Relaxed structures from a DFT study of interstitial H near the interface of Si3N4 on the polar faces of GaN

They can include metastable forms and reference structures, such as a clean host or a free molecule. Learned potentials proposed many of the starting structures, and made any amorphous part.

A periodic cell (Ga75H22N146Si50, charge -1), relaxed in r2SCAN:
293
Lattice="11.4786 0 0 -0.4415 11.4701 0 -0.2932 -0.2245 23.9293" pbc="T T T"
H 7.182 10.328 0.03
N 10.153 1.233 0.453
N 0.032 6.63 0.554
N 9.181 4.402 0.692
N 10.499 9.631 0.742
N 1.675 0.437 0.78
N 6.983 1.953 0.809
N 3.836 2.739 0.82
N 0.76 3.564 0.844
N 6.131 4.976 0.763
N 2.157 8.858 0.789
N 4.291 11.094 0.766
N 3.046 5.793 0.866
N 8.3 7.35 0.929
N 5.278 8.06 0.85
N 7.39 10.408 1.015
Ga 8.727 2.491 1.271
Ga 0.814 10.184 1.327
Ga 9.21 10.969 1.321
Ga 3.353 0.917 1.424
Ga 0.408 1.666 1.385
Ga 5.687 3.168 1.417
Ga 10.951 4.873 1.433
Ga 4.747 6.262 1.417
Ga 1.783 7.053 1.398
Ga 10.129 7.842 1.354
Ga 3.92 9.318 1.441
Ga 6.497 0.27 1.492
Ga 2.58 4.1 1.472
Ga 7.842 5.558 1.469
Ga 6.991 8.612 1.558
N 3.483 1.039 3.329
N 8.791 2.497 3.282
N 10.094 7.831 3.312
N 3.966 9.303 3.329
N 0.724 10.106 3.265
N 9.182 10.941 3.298
N 6.476 0.186 3.434
N 0.376 1.716 3.353
N 5.664 3.269 3.373
N 2.561 4.034 3.413
N 10.97 4.832 3.35
N 7.876 5.544 3.387
N 4.819 6.3 3.385
N 1.699 7.138 3.373
N 7.013 8.604 3.462
Ga 1.76 0.366 4.018
Ga 10.104 1.229 3.992
Ga 6.994 1.977 3.969
Ga 3.899 2.763 4.013
Ga 0.807 3.49 4
Ga 9.212 4.262 3.986
Ga 6.104 5.026 4.026
Ga 3.012 5.839 3.988
Ga -0.036 6.616 4.018
Ga 8.352 7.329 4.019
Ga 5.236 8.071 4.039
Ga 2.143 8.991 4.045
Ga 10.501 9.645 3.953
Ga 7.418 10.433 4.01
Ga 4.207 11.123 4.081
H 2.558 10.639 4.673
N 7.005 1.993 5.944
N 9.208 4.276 5.941
N 10.53 9.649 5.928
N 1.649 0.489 6.018
N 10.08 1.228 5.964
N 3.896 2.738 5.976
N 0.8 3.517 5.963
N 6.11 5.033 5.971
N 3.019 5.796 5.958
N -0.078 6.578 5.97
N 8.338 7.345 5.965
N 5.219 8.098 5.986
N 2.111 8.825 6.027
N 7.457 10.413 5.967
N 4.377 11.171 6.054
Ga 6.571 0.213 6.612
Ga 3.438 0.955 6.622
Ga 0.359 1.746 6.642
Ga 8.755 2.495 6.588
Ga 5.663 3.241 6.592
Ga 2.573 4.016 6.597
Ga 10.972 4.791 6.591
Ga 7.879 5.554 6.566
Ga 4.776 6.305 6.597
Ga 1.701 7.062 6.611
Ga 10.103 7.883 6.596
Ga 6.994 8.627 6.572
Ga 3.878 9.377 6.61
Ga 0.817 10.153 6.62
Ga 9.22 10.91 6.604
N 8.754 2.5 8.548
N 7.877 5.567 8.508
N 6.993 8.628 8.524
N 6.555 0.198 8.584
N 3.442 0.97 8.592
N 0.377 1.737 8.625
N 5.662 3.238 8.552
N 2.573 4.017 8.566
N 10.986 4.792 8.552
N 4.784 6.29 8.552
N 1.71 7.076 8.561
N 10.106 7.907 8.555
N 3.89 9.355 8.563
N 0.813 10.151 8.608
N 9.215 10.911 8.575
Ga 9.201 4.302 9.132
Ga -0.062 6.601 9.145
Ga 8.331 7.357 9.119
Ga 5.23 8.084 9.14
Ga 10.079 1.229 9.203
Ga 6.99 1.983 9.195
Ga 3.893 2.75 9.219
Ga 0.828 3.52 9.249
Ga 6.124 5.02 9.155
Ga 3.011 5.796 9.204
Ga 2.13 8.856 9.219
Ga 7.446 10.397 9.189
Ga 4.318 11.142 9.17
Ga 1.702 0.447 9.285
Ga 10.545 9.682 9.283
N 8.343 7.379 11.04
N 10.059 1.244 11.148
N 9.195 4.342 11.06
N 6.14 4.989 11.111
N -0.065 6.637 11.069
N 5.245 8.048 11.082
N 4.275 11.095 11.116
N 6.99 1.964 11.168
N 3.894 2.761 11.181
N 3.004 5.802 11.154
N 2.142 8.834 11.186
N 7.431 10.393 11.163
N 1.719 0.434 11.284
N 0.824 3.532 11.253
N 10.553 9.745 11.326
Ga 6.476 0.153 11.712
Ga 8.77 2.566 11.704
Ga 10.956 4.87 11.659
Ga 7.869 5.625 11.717
Ga 4.795 6.254 11.706
Ga 10.088 7.901 11.736
Ga 6.997 8.588 11.705
Ga 3.929 9.284 11.746
Ga 5.667 3.223 11.778
Ga 1.673 7.053 11.817
Ga 3.496 0.968 11.86
Ga 0.347 1.716 11.86
Ga 2.6 4.055 11.928
Ga 9.126 11 11.871
Ga 0.927 10.106 12.01
H 0.196 1.529 13.399
N 6.098 -0.024 13.545
H 3.826 1.139 13.455
N 8.941 2.952 13.559
N 10.789 5.202 13.594
N 8.078 5.777 13.638
N 5.009 6.101 13.605
N 9.994 7.821 13.636
N 6.981 8.281 13.598
N 1.399 7.125 13.745
N 4.056 8.677 13.748
N 2.946 4.274 13.804
N 9.02 -0.008 13.942
N 5.574 3.136 13.866
H -0.018 4.537 14.009
N 1.566 9.813 13.966
H 6.545 3.378 14.095
Si 9.146 4.573 14.087
H 4.262 9.617 14.123
Si 8.398 7.419 14.153
Si 5.493 7.609 14.197
Si -0.221 6.838 14.269
Si 4.554 4.646 14.355
H 0.439 2.658 14.452
Si 2.382 8.334 14.484
H 9.317 10.964 14.488
Si 5.567 1.313 14.554
Si 6.952 11.17 14.62
Si 8.822 1.711 14.714
N 0.546 3.394 15.157
N 7.237 1.369 15.27
Si 2.17 3.901 15.269
Si 0.89 10.593 15.258
N 1.513 0.801 15.506
N 10.665 10.638 15.685
N 3.361 2.73 15.848
N 9.198 4.328 15.755
N 4.644 0.444 15.903
N 10.086 1.832 15.915
N 5.691 7.643 15.909
N 8.467 7.856 15.861
N 6.585 10.168 15.929
N -0.389 6.788 16.02
N 4.706 4.826 16.087
Si 10.607 3.455 16.177
N 2.801 8.037 16.174
Si -0.111 0.801 16.285
Si 3.013 1.169 16.281
H 9.045 5.119 16.366
N 1.949 5.251 16.399
Si 7.036 8.583 16.445
Si 9.804 7.583 16.903
Si 4.373 7.922 16.904
N 1.287 10.026 16.902
Si 5.267 10.859 16.92
Si 4.533 3.334 16.978
H 6.413 2.048 17.05
Si 3.446 5.388 17.203
Si 0.499 5.749 17.157
Si -0.365 10.196 17.307
N 4.247 9.57 17.534
N 11.071 4.205 17.616
Si 2.508 9.161 17.607
N 5.691 2.351 17.711
H 6.815 6.041 17.836
N 2.584 1.348 17.927
N 10.302 8.912 17.947
N -0.148 0.314 18.008
N 9.399 6.431 18.093
N 4.062 6.692 18.102
N 6.856 0.116 18.171
N 3.493 3.996 18.195
N 7.087 8.763 18.156
H 2.043 0.607 18.346
N 0.606 6.742 18.593
H 8.742 2.133 18.66
Si 7.927 5.985 18.798
Si 2.666 2.727 18.936
Si 7.372 10.356 18.883
Si 5.914 1.271 19.147
N 9.644 2.2 19.125
Si 10.063 3.881 19.057
N 8.357 4.42 19.335
N 2.105 8.844 19.339
Si 10.363 0.681 19.431
Si 10.568 6.507 19.379
N 8.979 10.668 19.509
Si 6.505 8.122 19.726
Si 10.11 9.292 19.652
Si 4.28 6.272 19.827
N 4.976 -0.066 19.943
N 1.293 3.024 19.962
Si 1.606 7.263 19.95
N 3.815 2.298 20.112
N 10.928 4.972 20.079
N 5.434 4.899 20.153
N 7.501 6.855 20.25
N 2.568 5.855 20.276
N 9.901 7.766 20.323
N 4.897 7.919 20.273
N 6.642 9.752 20.319
N 6.402 2.471 20.36
Si 7.121 4.031 20.44
N 2.141 0.319 20.505
Si 1.122 4.647 20.623
N -0.026 9.887 20.601
Si 1.72 10.064 20.586
Si 4.898 3.368 20.746
Si 3.776 0.74 20.793
Si 4.782 9.739 20.804
N 10.989 0.932 21.142
Si 1.128 1.596 21.059
H -0.386 10.699 21.12
Si 8.697 7.364 21.478
H 0.167 8.228 21.529
N 0.706 7.363 21.567
N 3.141 9.883 21.67
Si 7.26 10.094 21.924
N 8.365 0.282 22.155
N 7.369 4.293 22.175
N 0.772 4.827 22.328
N 8.203 8.742 22.315
N 4.52 3.644 22.399
N 9.549 6.022 22.367
N 5.53 10.153 22.398
H 7.571 0.809 22.541
N 4.082 0.949 22.463
Si 9.805 1.255 22.522
N 1.68 2.31 22.53
N 10.124 3.03 22.524
H 5.512 6.113 22.555
Si -0.159 6.236 22.669
Si 8.972 4.39 22.849
Si 5.792 4.718 22.948
Si 3.431 2.418 23.039
Si 4.053 10.838 22.96
Si 0.383 3.349 23.055
H 1.917 8.596 23.698
H 10.073 9.371 23.656
H 7.95 7.27 23.848
H 5.05 7.858 23.761

A periodic cell (Ga75H22N146Si50, net moment 1 μB), relaxed in r2SCAN:
293
Lattice="11.4786 0 0 -0.4415 11.4701 0 -0.2932 -0.2245 23.9293" pbc="T T T"
H 7.213 10.313 0.011
N 10.163 1.234 0.432
N 0.038 6.622 0.535
N 9.186 4.403 0.684
N 1.686 0.427 0.841
N 6.994 1.962 0.797
N 3.84 2.709 0.839
N 0.764 3.562 0.833
N 6.133 4.977 0.764
N 2.164 8.854 0.83
N 10.539 9.633 0.766
N 4.304 11.088 0.781
N 3.057 5.771 0.86
N 8.301 7.35 0.913
N 5.254 8.073 0.879
N 7.412 10.402 0.996
Ga 8.739 2.498 1.248
Ga 10.136 7.833 1.322
Ga 9.23 10.973 1.288
Ga 0.404 1.676 1.355
Ga 5.693 3.168 1.408
Ga 10.953 4.871 1.417
Ga 4.751 6.257 1.41
Ga 1.785 7.025 1.362
Ga 0.837 10.179 1.385
Ga 6.53 0.271 1.451
Ga 3.373 0.897 1.454
Ga 2.584 4.081 1.463
Ga 7.847 5.558 1.459
Ga 6.991 8.61 1.533
Ga 3.914 9.335 1.489
N 0.36 1.741 3.334
N 8.795 2.509 3.267
N 10.971 4.824 3.337
N 1.698 7.085 3.349
N 10.123 7.823 3.276
N 9.224 10.963 3.259
N 6.535 0.192 3.403
N 3.474 0.943 3.405
N 5.655 3.257 3.368
N 2.572 3.998 3.406
N 7.876 5.551 3.379
N 4.813 6.309 3.381
N 6.975 8.602 3.433
N 3.902 9.363 3.409
N 0.806 10.119 3.361
Ga 1.68 0.446 3.986
Ga 10.093 1.243 3.982
Ga 7.014 1.993 3.959
Ga 3.902 2.73 4.027
Ga 0.806 3.505 3.997
Ga 9.212 4.269 3.981
Ga 6.104 5.027 4.018
Ga 3.026 5.801 3.982
Ga -0.046 6.594 4.008
Ga 8.353 7.344 4.006
Ga 2.116 8.859 4.02
Ga 10.514 9.64 3.964
Ga 7.464 10.417 3.995
Ga 5.218 8.077 4.051
Ga 4.345 11.153 4.055
H 8.833 9.166 4.812
N 7.008 1.988 5.931
N 9.217 4.269 5.933
N 3.023 5.802 5.947
N 1.691 0.458 5.96
N 10.095 1.22 5.951
N 3.903 2.742 5.978
N 0.811 3.507 5.953
N 6.114 5.029 5.96
N -0.064 6.58 5.958
N 8.342 7.327 5.968
N 5.228 8.092 5.987
N 2.136 8.872 5.969
N 10.554 9.652 5.959
N 7.444 10.423 5.972
N 4.341 11.158 5.999
Ga 6.551 0.216 6.604
Ga 3.447 0.966 6.622
Ga 0.381 1.729 6.623
Ga 8.765 2.488 6.585
Ga 5.673 3.243 6.592
Ga 2.578 4.021 6.6
Ga 10.981 4.786 6.589
Ga 7.883 5.538 6.568
Ga 4.785 6.297 6.599
Ga 1.714 7.083 6.592
Ga 10.109 7.872 6.608
Ga 7.002 8.62 6.581
Ga 3.9 9.368 6.612
Ga 0.831 10.155 6.631
Ga 9.219 10.914 6.618
N 8.762 2.493 8.538
N 5.669 3.235 8.544
N 10.995 4.788 8.542
N 7.882 5.56 8.504
N 4.791 6.286 8.546
N 1.72 7.086 8.535
N 6.999 8.624 8.523
N 6.547 0.194 8.565
N 3.447 0.965 8.578
N 0.391 1.725 8.597
N 2.579 4.016 8.559
N 10.113 7.901 8.555
N 3.895 9.354 8.551
N 0.824 10.148 8.6
N 9.217 10.907 8.575
Ga 9.209 4.297 9.13
Ga -0.05 6.597 9.141
Ga 8.337 7.35 9.122
Ga 5.236 8.079 9.143
Ga 10.089 1.226 9.199
Ga 6.995 1.978 9.191
Ga 3.9 2.748 9.218
Ga 0.836 3.511 9.242
Ga 6.129 5.014 9.159
Ga 3.016 5.798 9.199
Ga 2.139 8.855 9.226
Ga 7.445 10.395 9.189
Ga 4.319 11.139 9.179
Ga 1.71 0.443 9.289
Ga 10.55 9.677 9.286
N 8.348 7.373 11.037
N 10.067 1.24 11.138
N 9.202 4.337 11.053
N 6.144 4.982 11.109
N 3.009 5.799 11.144
N -0.055 6.631 11.06
N 5.249 8.044 11.078
N 4.279 11.091 11.114
N 6.997 1.958 11.158
N 3.899 2.754 11.173
N 0.831 3.524 11.24
N 2.15 8.829 11.182
N 7.433 10.391 11.157
N 1.721 0.426 11.271
N 10.558 9.74 11.318
Ga 6.479 0.152 11.715
Ga 8.777 2.561 11.7
Ga 10.964 4.864 11.655
Ga 7.874 5.62 11.717
Ga 4.8 6.248 11.706
Ga 10.096 7.894 11.732
Ga 7.002 8.584 11.704
Ga 5.671 3.215 11.777
Ga 1.679 7.047 11.818
Ga 3.936 9.279 11.753
Ga 3.494 0.962 11.867
Ga 0.354 1.709 11.857
Ga 2.607 4.049 11.924
Ga 9.13 10.996 11.869
Ga 0.933 10.1 12.012
H 3.772 1.117 13.447
H 0.208 1.517 13.393
N 6.107 -0.015 13.546
N 8.949 2.945 13.551
N 10.797 5.194 13.587
N 8.085 5.77 13.633
N 5.016 6.096 13.601
N 10.002 7.814 13.63
N 6.988 8.276 13.593
N 1.407 7.119 13.741
N 4.063 8.674 13.744
N 2.956 4.268 13.798
N 9.03 -0.015 13.932
N 5.583 3.127 13.864
H -0.011 4.529 14.005
N 1.572 9.807 13.959
H 6.556 3.375 14.087
Si 9.154 4.567 14.083
Si 8.405 7.414 14.149
H 4.268 9.611 14.127
Si 5.5 7.603 14.195
Si -0.214 6.83 14.265
Si 4.561 4.641 14.355
H 0.451 2.652 14.451
Si 2.388 8.328 14.482
H 9.328 10.958 14.481
Si 5.6 1.318 14.573
Si 6.964 11.163 14.617
Si 8.838 1.706 14.71
N 0.555 3.391 15.152
N 7.259 1.363 15.277
Si 2.179 3.896 15.266
Si 0.899 10.589 15.252
N 1.524 0.796 15.503
N 9.207 4.32 15.749
N 10.674 10.634 15.677
N 3.372 2.727 15.847
N 4.659 0.446 15.902
N 10.1 1.827 15.908
N 5.698 7.638 15.906
N 8.474 7.85 15.856
N 6.594 10.163 15.926
N -0.382 6.78 16.015
N 4.715 4.822 16.086
Si 10.617 3.45 16.173
N 2.809 8.032 16.17
Si -0.099 0.795 16.28
Si 3.024 1.165 16.278
H 9.048 5.109 16.362
N 1.959 5.245 16.396
Si 7.043 8.577 16.442
Si 9.81 7.575 16.898
Si 4.38 7.916 16.901
N 1.294 10.019 16.895
Si 5.276 10.853 16.918
Si 4.543 3.33 16.979
H 6.427 2.048 17.063
Si 3.453 5.382 17.201
Si 0.507 5.742 17.152
Si -0.359 10.188 17.298
N 4.253 9.566 17.53
N 11.079 4.199 17.613
Si 2.516 9.158 17.602
N 5.7 2.349 17.718
H 6.816 6.033 17.837
N 2.598 1.339 17.926
N 10.308 8.906 17.94
N -0.14 0.307 18.002
N 9.402 6.424 18.088
N 4.07 6.686 18.101
N 6.859 0.109 18.172
N 3.501 3.99 18.196
N 7.091 8.756 18.154
H 2.053 0.598 18.34
H 8.749 2.129 18.645
N 0.612 6.737 18.587
Si 7.932 5.98 18.795
Si 2.676 2.719 18.934
Si 7.377 10.349 18.88
N 9.647 2.194 19.118
Si 10.067 3.875 19.052
Si 5.919 1.263 19.151
N 8.361 4.415 19.337
N 2.113 8.84 19.337
Si 10.367 0.675 19.417
Si 10.573 6.501 19.371
N 8.984 10.661 19.503
Si 10.116 9.286 19.644
Si 6.508 8.114 19.72
Si 4.283 6.265 19.825
Si 1.612 7.257 19.941
N 4.982 -0.076 19.952
N 1.302 3.016 19.962
N 3.817 2.29 20.121
N 10.934 4.966 20.075
N 5.433 4.891 20.167
N 7.504 6.85 20.248
N 2.572 5.849 20.271
N 9.906 7.76 20.317
N 4.9 7.912 20.274
N 6.644 9.744 20.317
N 6.405 2.462 20.369
Si 7.12 4.027 20.437
N 2.147 0.309 20.508
Si 1.131 4.642 20.61
N -0.023 9.879 20.599
Si 1.723 10.054 20.585
Si 3.781 0.73 20.796
Si 4.9 3.357 20.756
Si 4.786 9.727 20.804
N 10.993 0.928 21.133
Si 1.134 1.588 21.053
H -0.383 10.693 21.115
Si 8.701 7.364 21.469
H 0.17 8.223 21.521
N 0.712 7.359 21.561
N 3.143 9.867 21.678
Si 7.267 10.087 21.916
N 8.367 0.28 22.14
N 7.367 4.293 22.175
N 0.782 4.82 22.319
N 8.213 8.74 22.317
N 4.521 3.628 22.414
N 9.553 6.019 22.361
N 5.535 10.14 22.405
H 7.565 0.82 22.488
N 4.082 0.931 22.473
Si 9.806 1.256 22.494
N 1.679 2.291 22.537
N 10.125 3.031 22.515
H 5.499 6.113 22.563
Si -0.155 6.228 22.645
Si 8.973 4.391 22.836
Si 5.79 4.715 22.943
Si 3.431 2.397 23.047
Si 0.385 3.345 23.041
Si 4.055 10.82 22.96
H 1.927 8.629 23.737
H 10.186 9.395 23.673
H 7.95 7.27 23.831
H 4.986 7.898 23.788

A periodic cell (Ga75H22N146Si50, charge +1), relaxed in r2SCAN:
293
Lattice="11.4786 0 0 -0.4415 11.4701 0 -0.2932 -0.2245 23.9293" pbc="T T T"
H 7.177 10.3 0.013
N 10.153 1.229 0.436
N 0.031 6.615 0.535
N 9.179 4.398 0.684
N 1.678 0.428 0.847
N 6.985 1.962 0.8
N 3.832 2.707 0.836
N 0.756 3.556 0.833
N 6.123 4.974 0.76
N 2.162 8.848 0.817
N 10.526 9.625 0.769
N 4.295 11.086 0.78
N 3.05 5.767 0.866
N 8.282 7.344 0.907
N 5.252 8.072 0.887
N 7.395 10.398 0.996
Ga 8.731 2.495 1.237
Ga 10.118 7.811 1.285
Ga 9.207 10.973 1.267
Ga 6.515 0.272 1.443
Ga 3.369 0.897 1.444
Ga 0.392 1.673 1.35
Ga 5.682 3.168 1.399
Ga 10.946 4.862 1.409
Ga 7.835 5.548 1.449
Ga 4.746 6.254 1.403
Ga 1.779 7.021 1.351
Ga 0.839 10.173 1.351
Ga 2.576 4.075 1.457
Ga 6.986 8.609 1.542
Ga 3.909 9.334 1.483
N 0.346 1.728 3.338
N 8.788 2.498 3.266
N 10.964 4.82 3.335
N 1.689 7.084 3.345
N 10.088 7.801 3.267
N 0.797 10.106 3.349
N 9.199 10.93 3.267
N 6.521 0.194 3.399
N 3.463 0.94 3.403
N 5.644 3.255 3.365
N 2.562 3.994 3.404
N 7.867 5.54 3.374
N 4.809 6.311 3.377
N 3.898 9.359 3.407
N 6.994 8.608 3.452
Ga 10.489 9.592 3.798
Ga 1.677 0.44 3.966
Ga 10.077 1.232 3.976
Ga 7.003 1.994 3.951
Ga 3.894 2.729 4.021
Ga 0.798 3.498 3.992
Ga 9.205 4.261 3.972
Ga 6.093 5.023 4.011
Ga 3.022 5.797 3.971
Ga -0.049 6.585 3.991
Ga 8.333 7.322 3.993
Ga 5.22 8.075 4.046
Ga 2.115 8.852 4.01
Ga 7.437 10.423 3.991
Ga 4.334 11.152 4.05
H 10.921 10.649 5.55
N 7.004 1.99 5.926
N 9.217 4.284 5.925
N 3.023 5.797 5.94
N -0.058 6.6 5.945
N 8.365 7.373 5.941
N 10.526 9.76 5.887
N 7.421 10.415 5.949
N 1.67 0.431 5.965
N 10.083 1.215 5.954
N 3.899 2.742 5.973
N 0.805 3.504 5.952
N 6.121 5.038 5.955
N 5.234 8.086 5.982
N 2.152 8.857 5.967
N 4.328 11.157 5.996
Ga 6.534 0.221 6.6
Ga 3.446 0.974 6.622
Ga 0.372 1.733 6.638
Ga 8.755 2.506 6.583
Ga 5.673 3.249 6.591
Ga 2.576 4.019 6.601
Ga 10.98 4.786 6.588
Ga 7.886 5.559 6.558
Ga 4.785 6.294 6.599
Ga 1.729 7.07 6.598
Ga 10.109 7.832 6.607
Ga 6.997 8.626 6.578
Ga 3.924 9.363 6.616
Ga 0.967 10.137 6.732
Ga 9.105 10.961 6.669
N 8.759 2.503 8.533
N 5.668 3.242 8.539
N 10.994 4.801 8.535
N 7.886 5.578 8.491
N 4.79 6.29 8.543
N 1.723 7.091 8.535
N 10.12 7.931 8.526
N 6.998 8.633 8.517
N 6.544 0.199 8.559
N 3.442 0.969 8.575
N 0.387 1.729 8.603
N 2.577 4.019 8.556
N 3.896 9.357 8.552
N 0.832 10.146 8.639
N 9.204 10.916 8.591
Ga 9.206 4.309 9.129
Ga -0.046 6.606 9.143
Ga 8.335 7.364 9.122
Ga 5.237 8.08 9.149
Ga 10.083 1.243 9.214
Ga 6.992 1.985 9.192
Ga 3.901 2.755 9.222
Ga 0.835 3.521 9.249
Ga 6.132 5.021 9.159
Ga 3.019 5.796 9.205
Ga 7.426 10.4 9.212
Ga 4.316 11.144 9.186
Ga 1.713 0.462 9.314
Ga 2.156 8.843 9.26
Ga 10.544 9.694 9.308
N 9.201 4.344 11.048
N 8.353 7.383 11.03
N 10.063 1.246 11.144
N 6.147 4.988 11.105
N 3.008 5.802 11.145
N -0.058 6.641 11.055
N 5.249 8.048 11.079
N 4.277 11.096 11.117
N 6.995 1.964 11.154
N 3.899 2.758 11.172
N 0.828 3.53 11.24
N 2.155 8.83 11.198
N 7.428 10.397 11.166
N 1.717 0.432 11.278
N 10.555 9.748 11.321
Ga 6.475 0.162 11.725
Ga 8.773 2.57 11.704
Ga 10.961 4.872 11.658
Ga 7.875 5.627 11.718
Ga 4.801 6.251 11.711
Ga 10.096 7.901 11.742
Ga 7.002 8.587 11.711
Ga 5.67 3.22 11.782
Ga 1.68 7.046 11.829
Ga 3.942 9.286 11.771
Ga 3.492 0.968 11.878
Ga 0.35 1.717 11.866
Ga 2.607 4.052 11.931
Ga 9.124 11.006 11.889
Ga 0.935 10.104 12.028
H 0.205 1.519 13.399
H 3.745 1.115 13.451
N 6.106 -0.005 13.552
N 8.947 2.95 13.551
N 10.797 5.199 13.586
N 8.087 5.776 13.63
N 5.018 6.098 13.602
N 10.002 7.82 13.633
N 6.988 8.278 13.594
N 1.406 7.12 13.743
N 4.065 8.679 13.749
N 2.956 4.271 13.8
N 9.032 -0.014 13.932
N 5.585 3.13 13.866
H -0.011 4.533 14.006
N 1.569 9.808 13.96
H 6.557 3.38 14.087
Si 9.153 4.571 14.085
H 4.269 9.612 14.141
Si 8.406 7.418 14.154
Si 5.501 7.604 14.2
Si -0.214 6.833 14.272
Si 4.562 4.644 14.36
H 0.451 2.654 14.455
Si 2.388 8.329 14.488
H 9.33 10.961 14.487
Si 5.609 1.325 14.587
Si 6.965 11.165 14.621
Si 8.841 1.711 14.713
N 0.554 3.397 15.151
N 7.265 1.365 15.283
Si 2.179 3.898 15.269
Si 0.896 10.591 15.255
N 1.523 0.799 15.503
N 10.671 10.636 15.677
N 3.373 2.73 15.847
N 9.207 4.323 15.75
N 4.661 0.45 15.905
N 10.102 1.83 15.907
N 5.698 7.639 15.909
N 8.473 7.852 15.859
N 6.593 10.164 15.928
N -0.384 6.781 16.017
N 4.715 4.824 16.089
Si 10.618 3.454 16.175
N 2.808 8.033 16.172
Si -0.099 0.797 16.282
Si 3.024 1.168 16.278
H 9.045 5.109 16.366
N 1.958 5.247 16.398
Si 7.042 8.579 16.446
Si 9.809 7.576 16.902
Si 4.379 7.918 16.905
N 1.291 10.019 16.895
Si 5.275 10.854 16.922
Si 4.543 3.331 16.983
H 6.432 2.054 17.071
Si 3.452 5.384 17.204
Si 0.506 5.743 17.155
Si -0.362 10.188 17.299
N 4.251 9.568 17.532
N 11.078 4.2 17.616
Si 2.513 9.16 17.605
N 5.7 2.351 17.723
H 6.811 6.035 17.841
N 2.596 1.34 17.926
N 10.306 8.906 17.943
N -0.142 0.306 18.003
N 9.399 6.424 18.09
N 4.068 6.688 18.104
N 6.858 0.108 18.175
N 3.5 3.991 18.199
N 7.089 8.756 18.157
H 2.049 0.599 18.338
H 8.744 2.129 18.648
N 0.609 6.737 18.59
Si 7.929 5.98 18.797
Si 2.674 2.719 18.934
Si 7.376 10.349 18.884
N 9.643 2.194 19.12
Si 10.064 3.875 19.053
Si 5.918 1.262 19.154
N 8.357 4.415 19.339
N 2.11 8.84 19.338
Si 10.363 0.674 19.415
Si 10.569 6.5 19.373
N 8.982 10.66 19.506
Si 10.114 9.285 19.647
Si 6.504 8.113 19.721
Si 4.28 6.265 19.827
Si 1.61 7.257 19.941
N 4.981 -0.079 19.956
N 1.3 3.015 19.963
N 3.812 2.288 20.122
N 10.931 4.966 20.079
N 5.431 4.89 20.172
N 2.568 5.848 20.273
N 7.501 6.85 20.251
N 9.903 7.759 20.32
N 4.897 7.912 20.276
N 6.643 9.742 20.321
N 6.402 2.461 20.373
Si 7.116 4.026 20.436
N 2.144 0.307 20.508
Si 1.13 4.641 20.608
N -0.026 9.877 20.607
Si 1.719 10.052 20.586
Si 3.777 0.729 20.794
Si 4.896 3.355 20.755
Si 4.783 9.723 20.805
Si 1.132 1.586 21.05
N 10.989 0.928 21.133
H -0.385 10.693 21.117
Si 8.696 7.364 21.469
H 0.167 8.222 21.522
N 0.709 7.357 21.564
N 3.139 9.863 21.682
Si 7.264 10.084 21.917
N 8.363 0.277 22.142
N 7.361 4.293 22.176
N 0.779 4.817 22.321
N 8.211 8.737 22.327
N 4.513 3.628 22.414
N 9.547 6.018 22.365
N 5.533 10.136 22.411
H 7.557 0.823 22.469
N 4.077 0.929 22.474
Si 9.801 1.255 22.482
N 1.672 2.286 22.538
N 10.118 3.027 22.518
H 5.492 6.117 22.566
Si -0.16 6.223 22.635
Si 8.967 4.389 22.832
Si 5.783 4.716 22.935
Si 3.425 2.396 23.041
Si 0.379 3.341 23.036
Si 4.05 10.817 22.955
H 1.935 8.617 23.724
H 10.161 9.387 23.675
H 7.917 7.271 23.826
H 4.995 7.904 23.796
